Relaxed structures from a DFT study of SiH4 adsorbed on chlorinated monoclinic HfO2(-111), with 2.3 terminal Cl and 6.9 bridging Cl per nm²

They can include metastable forms and reference structures, such as a clean host or a free molecule. Learned potentials proposed many of the starting structures, and made any amorphous part.

A slab (Cl24H4Hf36O60Si), relaxed in r2SCAN+rVV10 with the first 42 atoms held:
125
Lattice="11.8704 0 0 -4.9449 11.0328 0 0 0 28" pbc="T T F"
Cl 4.511 2.11 5
Cl -1.092 5.788 5.001
Cl 5.171 9.465 5
Cl -0.351 2.509 5.469
Cl 5.913 6.187 5.468
Cl 0.31 9.863 5.469
Cl 7.944 3.608 5.684
Cl 2.34 7.286 5.684
Cl -3.265 10.963 5.684
Cl 7.888 0.628 5.99
Cl 2.283 4.305 5.99
Cl -3.322 7.982 5.99
O 10.39 0.469 7.192
Hf 9.594 2.335 7.177
O 4.785 4.146 7.191
Hf 3.989 6.012 7.177
O -0.821 7.824 7.192
Hf -1.616 9.69 7.177
Hf 3.752 2.41 7.281
Hf -1.853 6.087 7.281
Hf 4.412 9.765 7.281
O 4.139 0.48 7.472
O -1.466 4.158 7.473
O 4.799 7.835 7.473
Hf 6.124 0.074 7.667
Hf 0.519 3.752 7.667
Hf 6.784 7.429 7.666
O 1.78 2.051 7.759
O 8.045 5.729 7.76
O 2.44 9.406 7.759
Hf 0.452 0.42 7.875
Hf 6.717 4.098 7.874
Hf 1.112 7.775 7.874
O 5.896 2.092 8.122
O 0.29 5.77 8.122
O 6.556 9.447 8.122
O -0.585 2.196 8.509
O 5.681 5.873 8.509
O 0.076 9.551 8.509
O 8.383 2.891 8.671
O 2.777 6.569 8.671
O -2.828 10.246 8.671
O 3.76 2.921 9.388
O -1.846 6.599 9.388
O 4.42 10.276 9.388
O 6.624 0.19 9.748
O 1.019 3.868 9.747
O 7.284 7.545 9.747
O 0.229 0.289 9.985
O 6.495 3.966 9.985
O 0.89 7.644 9.986
Hf 5.439 2.032 10.283
Hf -0.167 5.71 10.284
Hf 6.098 9.387 10.283
O 4.192 0.409 10.45
O -1.413 4.087 10.451
O 4.851 7.764 10.451
Hf -0.273 2.315 10.623
Hf 5.993 5.993 10.622
Hf 0.387 9.671 10.623
Hf 8.528 3.478 10.667
Hf 2.922 7.154 10.667
Hf -2.683 10.832 10.667
O 9.672 1.691 10.829
O 4.067 5.368 10.829
O -1.538 9.047 10.828
Hf 8.43 0.061 10.981
Hf 2.823 3.739 10.982
Hf -2.781 7.417 10.982
O 1.755 1.82 11.296
O 8.02 5.497 11.295
O 2.414 9.175 11.296
O 7.239 1.909 11.515
O 1.633 5.585 11.517
O -3.972 9.264 11.515
O 4.496 2.841 11.884
O -1.108 6.521 11.884
O 5.157 10.198 11.883
O -0.122 2.905 12.643
O 6.142 6.582 12.642
O 0.536 10.261 12.643
O 8.846 3.587 12.75
O 3.238 7.262 12.751
O -2.366 10.941 12.751
O 7.976 0.001 13.145
O 2.371 3.677 13.146
O -3.235 7.356 13.146
Hf 1.547 1.676 13.413
Hf 7.813 5.356 13.412
Hf 2.206 9.033 13.413
O 0.206 0.058 13.505
O 6.473 3.737 13.504
O 0.868 7.413 13.509
Hf 7.733 2.023 13.569
Hf 2.126 5.699 13.572
Hf -3.48 9.377 13.571
O 9.717 1.623 13.808
O 4.111 5.299 13.809
O -1.494 8.977 13.806
Hf 4.501 3.367 13.988
Hf -1.105 7.047 13.993
Hf 5.159 10.724 13.991
O 3.462 1.628 14.12
Hf -1.353 3.443 14.138
O -2.14 5.306 14.114
Hf 4.911 7.12 14.136
O 4.123 8.984 14.111
Hf -0.694 10.798 14.139
Cl 5.987 1.47 15.259
Cl 0.38 5.145 15.268
Cl 6.641 8.821 15.264
Cl 0.314 2.167 15.608
Cl 6.578 5.844 15.605
Cl 0.973 9.525 15.607
Cl 8.59 3.26 15.81
Cl 2.985 6.938 15.81
Cl -2.637 10.607 15.799
Cl 3.785 3.671 16.288
Cl -1.823 7.345 16.287
Cl 4.438 11.02 16.285
H 4.579 0.631 17.805
H 2.44 1.512 18.516
Si 3.823 1.205 18.946
H 4.5 2.436 19.413
H 3.792 0.205 20.04

A slab (Cl24H4Hf36O60Si), relaxed in r2SCAN+rVV10 with the first 42 atoms held:
125
Lattice="11.8704 0 0 -4.9449 11.0328 0 0 0 28" pbc="T T F"
Cl 4.511 2.11 5
Cl -1.092 5.788 5.001
Cl 5.171 9.465 5
Cl -0.351 2.509 5.469
Cl 5.913 6.187 5.468
Cl 0.31 9.863 5.469
Cl 7.944 3.608 5.684
Cl 2.34 7.286 5.684
Cl -3.265 10.963 5.684
Cl 7.888 0.628 5.99
Cl 2.283 4.305 5.99
Cl -3.322 7.982 5.99
O 10.39 0.469 7.192
Hf 9.594 2.335 7.177
O 4.785 4.146 7.191
Hf 3.989 6.012 7.177
O -0.821 7.824 7.192
Hf -1.616 9.69 7.177
Hf 3.752 2.41 7.281
Hf -1.853 6.087 7.281
Hf 4.412 9.765 7.281
O 4.139 0.48 7.472
O -1.466 4.158 7.473
O 4.799 7.835 7.473
Hf 6.124 0.074 7.667
Hf 0.519 3.752 7.667
Hf 6.784 7.429 7.666
O 1.78 2.051 7.759
O 8.045 5.729 7.76
O 2.44 9.406 7.759
Hf 0.452 0.42 7.875
Hf 6.717 4.098 7.874
Hf 1.112 7.775 7.874
O 5.896 2.092 8.122
O 0.29 5.77 8.122
O 6.556 9.447 8.122
O -0.585 2.196 8.509
O 5.681 5.873 8.509
O 0.076 9.551 8.509
O 8.383 2.891 8.671
O 2.777 6.569 8.671
O -2.828 10.246 8.671
O 3.76 2.921 9.389
O -1.846 6.599 9.389
O 4.42 10.276 9.388
O 6.624 0.19 9.748
O 1.019 3.868 9.747
O 7.284 7.545 9.747
O 0.229 0.289 9.985
O 6.495 3.966 9.985
O 0.89 7.644 9.986
Hf 5.439 2.032 10.283
Hf -0.167 5.71 10.284
Hf 6.099 9.387 10.283
O 4.192 0.409 10.45
O -1.413 4.087 10.451
O 4.851 7.764 10.451
Hf -0.273 2.315 10.623
Hf 5.993 5.992 10.622
Hf 0.387 9.671 10.623
Hf 8.528 3.478 10.667
Hf 2.922 7.154 10.667
Hf -2.683 10.832 10.667
O 9.672 1.691 10.829
O 4.067 5.368 10.829
O -1.538 9.047 10.828
Hf 8.43 0.061 10.981
Hf 2.823 3.739 10.981
Hf -2.781 7.417 10.981
O 1.755 1.82 11.296
O 8.02 5.497 11.295
O 2.414 9.175 11.296
O 7.239 1.909 11.515
O 1.633 5.585 11.518
O -3.972 9.264 11.515
O 4.496 2.84 11.885
O -1.108 6.521 11.884
O 5.157 10.197 11.883
O -0.122 2.905 12.643
O 6.142 6.582 12.642
O 0.536 10.261 12.644
O 8.846 3.587 12.75
O 3.239 7.262 12.751
O -2.365 10.942 12.751
O 7.976 0.001 13.144
O 2.371 3.677 13.146
O -3.235 7.356 13.145
Hf 1.547 1.677 13.413
Hf 7.813 5.356 13.412
Hf 2.206 9.033 13.413
O 0.206 0.058 13.505
O 6.473 3.737 13.504
O 0.868 7.413 13.509
Hf 7.733 2.023 13.569
Hf 2.127 5.699 13.572
Hf -3.479 9.377 13.571
O 9.717 1.623 13.809
O 4.111 5.299 13.81
O -1.494 8.977 13.806
Hf 4.501 3.367 13.988
Hf -1.105 7.047 13.992
Hf 5.159 10.724 13.991
O 3.461 1.628 14.123
Hf -1.353 3.443 14.137
O -2.141 5.306 14.114
Hf 4.911 7.121 14.136
O 4.122 8.984 14.112
Hf -0.694 10.798 14.14
Cl 5.988 1.47 15.259
Cl 0.381 5.145 15.268
Cl 6.641 8.821 15.263
Cl 0.314 2.167 15.608
Cl 6.579 5.845 15.605
Cl 0.973 9.525 15.608
Cl 8.591 3.26 15.81
Cl 2.985 6.938 15.811
Cl -2.637 10.605 15.8
Cl 3.787 3.672 16.288
Cl -1.823 7.345 16.287
Cl 4.438 11.02 16.285
H 4.581 0.646 17.798
H 2.435 1.515 18.503
Si 3.815 1.205 18.94
H 4.486 2.431 19.427
H 3.777 0.191 20.021

A slab (Cl24H4Hf36O60Si), relaxed in r2SCAN+rVV10 with the first 42 atoms held:
125
Lattice="11.8704 0 0 -4.9449 11.0328 0 0 0 28" pbc="T T F"
Cl 4.511 2.11 5
Cl -1.092 5.788 5.001
Cl 5.171 9.465 5
Cl -0.351 2.509 5.469
Cl 5.913 6.187 5.468
Cl 0.31 9.863 5.469
Cl 7.944 3.608 5.684
Cl 2.34 7.286 5.684
Cl -3.265 10.963 5.684
Cl 7.888 0.628 5.99
Cl 2.283 4.305 5.99
Cl -3.322 7.982 5.99
O 10.39 0.469 7.192
Hf 9.594 2.335 7.177
O 4.785 4.146 7.191
Hf 3.989 6.012 7.177
O -0.821 7.824 7.192
Hf -1.616 9.69 7.177
Hf 3.752 2.41 7.281
Hf -1.853 6.087 7.281
Hf 4.412 9.765 7.281
O 4.139 0.48 7.472
O -1.466 4.158 7.473
O 4.799 7.835 7.473
Hf 6.124 0.074 7.667
Hf 0.519 3.752 7.667
Hf 6.784 7.429 7.666
O 1.78 2.051 7.759
O 8.045 5.729 7.76
O 2.44 9.406 7.759
Hf 0.452 0.42 7.875
Hf 6.717 4.098 7.874
Hf 1.112 7.775 7.874
O 5.896 2.092 8.122
O 0.29 5.77 8.122
O 6.556 9.447 8.122
O -0.585 2.196 8.509
O 5.681 5.873 8.509
O 0.076 9.551 8.509
O 8.383 2.891 8.671
O 2.777 6.569 8.671
O -2.828 10.246 8.671
O 3.76 2.921 9.388
O -1.846 6.599 9.389
O 4.42 10.276 9.388
O 6.624 0.19 9.748
O 1.019 3.868 9.747
O 7.284 7.545 9.747
O 0.229 0.289 9.986
O 6.495 3.967 9.985
O 0.89 7.644 9.985
Hf 5.438 2.033 10.284
Hf -0.168 5.71 10.284
Hf 6.099 9.387 10.283
O 4.192 0.409 10.452
O -1.414 4.087 10.451
O 4.852 7.764 10.452
Hf -0.273 2.315 10.622
Hf 5.993 5.993 10.622
Hf 0.387 9.67 10.622
Hf 8.527 3.477 10.667
Hf 2.922 7.154 10.667
Hf -2.683 10.831 10.667
O 9.672 1.691 10.828
O 4.067 5.369 10.828
O -1.538 9.046 10.827
Hf 8.428 0.062 10.981
Hf 2.824 3.74 10.982
Hf -2.781 7.417 10.982
O 1.756 1.819 11.294
O 8.02 5.497 11.296
O 2.416 9.174 11.295
O 7.238 1.909 11.518
O 1.633 5.585 11.517
O -3.972 9.263 11.518
O 4.498 2.845 11.883
O -1.108 6.522 11.884
O 5.158 10.201 11.883
O -0.122 2.905 12.641
O 6.143 6.581 12.642
O 0.538 10.258 12.642
O 8.844 3.584 12.751
O 3.238 7.261 12.751
O -2.366 10.939 12.75
O 7.975 0.001 13.143
O 2.371 3.678 13.145
O -3.236 7.356 13.148
Hf 1.548 1.677 13.41
Hf 7.814 5.354 13.412
Hf 2.207 9.031 13.412
O 0.208 0.058 13.506
O 6.474 3.735 13.511
O 0.868 7.412 13.509
Hf 7.733 2.021 13.574
Hf 2.126 5.699 13.573
Hf -3.479 9.377 13.574
O 9.718 1.622 13.808
O 4.112 5.3 13.809
O -1.494 8.977 13.807
Hf 4.5 3.369 13.992
Hf -1.105 7.047 13.993
Hf 5.16 10.723 13.985
O 3.465 1.628 14.111
Hf -1.352 3.443 14.136
O -2.14 5.306 14.112
Hf 4.913 7.12 14.137
O 4.127 8.982 14.105
Hf -0.693 10.798 14.136
Cl 5.984 1.468 15.268
Cl 0.38 5.145 15.27
Cl 6.641 8.833 15.273
Cl 0.315 2.166 15.601
Cl 6.582 5.85 15.606
Cl 0.971 9.521 15.605
Cl 8.595 3.26 15.812
Cl 2.987 6.94 15.81
Cl -2.617 10.616 15.81
Cl 3.776 3.664 16.286
Cl -1.83 7.343 16.285
Cl 4.397 11.015 16.272
H 0.206 0.168 18.233
H 10.738 2.17 18.487
Si 11.222 0.943 19.164
H 10.068 0.119 19.59
H 0.151 1.327 20.352

A slab (Cl24H4Hf36O60Si), relaxed in r2SCAN+rVV10 with the first 42 atoms held:
125
Lattice="11.8704 0 0 -4.9449 11.0328 0 0 0 28" pbc="T T F"
Cl 4.511 2.11 5
Cl -1.092 5.788 5.001
Cl 5.171 9.465 5
Cl -0.351 2.509 5.469
Cl 5.913 6.187 5.468
Cl 0.31 9.863 5.469
Cl 7.944 3.608 5.684
Cl 2.34 7.286 5.684
Cl -3.265 10.963 5.684
Cl 7.888 0.628 5.99
Cl 2.283 4.305 5.99
Cl -3.322 7.982 5.99
O 10.39 0.469 7.192
Hf 9.594 2.335 7.177
O 4.785 4.146 7.191
Hf 3.989 6.012 7.177
O -0.821 7.824 7.192
Hf -1.616 9.69 7.177
Hf 3.752 2.41 7.281
Hf -1.853 6.087 7.281
Hf 4.412 9.765 7.281
O 4.139 0.48 7.472
O -1.466 4.158 7.473
O 4.799 7.835 7.473
Hf 6.124 0.074 7.667
Hf 0.519 3.752 7.667
Hf 6.784 7.429 7.666
O 1.78 2.051 7.759
O 8.045 5.729 7.76
O 2.44 9.406 7.759
Hf 0.452 0.42 7.875
Hf 6.717 4.098 7.874
Hf 1.112 7.775 7.874
O 5.896 2.092 8.122
O 0.29 5.77 8.122
O 6.556 9.447 8.122
O -0.585 2.196 8.509
O 5.681 5.873 8.509
O 0.076 9.551 8.509
O 8.383 2.891 8.671
O 2.777 6.569 8.671
O -2.828 10.246 8.671
O 3.76 2.921 9.388
O -1.845 6.598 9.388
O 4.419 10.276 9.388
O 6.624 0.19 9.748
O 1.019 3.868 9.747
O 7.284 7.545 9.747
O 0.229 0.289 9.986
O 6.495 3.966 9.985
O 0.89 7.644 9.986
Hf 5.438 2.032 10.284
Hf -0.167 5.71 10.283
Hf 6.098 9.387 10.284
O 4.192 0.409 10.451
O -1.413 4.087 10.451
O 4.852 7.764 10.451
Hf -0.273 2.315 10.623
Hf 5.993 5.992 10.622
Hf 0.387 9.67 10.623
Hf 8.528 3.476 10.667
Hf 2.922 7.154 10.667
Hf -2.683 10.832 10.667
O 9.672 1.691 10.829
O 4.067 5.369 10.828
O -1.538 9.046 10.829
Hf 8.429 0.062 10.982
Hf 2.824 3.739 10.982
Hf -2.782 7.417 10.981
O 1.755 1.82 11.296
O 8.02 5.497 11.295
O 2.415 9.175 11.296
O 7.239 1.908 11.517
O 1.633 5.585 11.517
O -3.972 9.264 11.516
O 4.497 2.843 11.884
O -1.108 6.521 11.883
O 5.157 10.198 11.884
O -0.123 2.905 12.643
O 6.143 6.582 12.641
O 0.537 10.26 12.643
O 8.844 3.585 12.751
O 3.239 7.263 12.75
O -2.366 10.941 12.751
O 7.975 0.001 13.146
O 2.37 3.678 13.146
O -3.235 7.356 13.145
Hf 1.547 1.677 13.412
Hf 7.812 5.355 13.411
Hf 2.207 9.033 13.412
O 0.208 0.059 13.508
O 6.473 3.735 13.507
O 0.868 7.413 13.507
Hf 7.732 2.022 13.572
Hf 2.127 5.699 13.572
Hf -3.479 9.377 13.571
O 9.716 1.622 13.809
O 4.112 5.3 13.806
O -1.494 8.977 13.809
Hf 4.5 3.369 13.992
Hf -1.105 7.046 13.987
Hf 5.16 10.724 13.992
O 3.464 1.628 14.115
Hf -1.354 3.443 14.137
O -2.142 5.306 14.114
Hf 4.912 7.121 14.135
O 4.123 8.984 14.113
Hf -0.694 10.798 14.138
Cl 5.985 1.467 15.268
Cl 0.379 5.146 15.266
Cl 6.644 8.821 15.262
Cl 0.313 2.167 15.606
Cl 6.577 5.843 15.602
Cl 0.973 9.522 15.606
Cl 8.59 3.261 15.812
Cl 2.987 6.936 15.81
Cl -2.621 10.611 15.812
Cl 3.78 3.667 16.286
Cl -1.82 7.344 16.287
Cl 4.443 11.019 16.287
H 7.222 7.914 18.174
H 8.084 5.685 18.554
Si 7.87 7.019 19.163
H -2.703 7.598 19.58
H 6.984 6.884 20.343
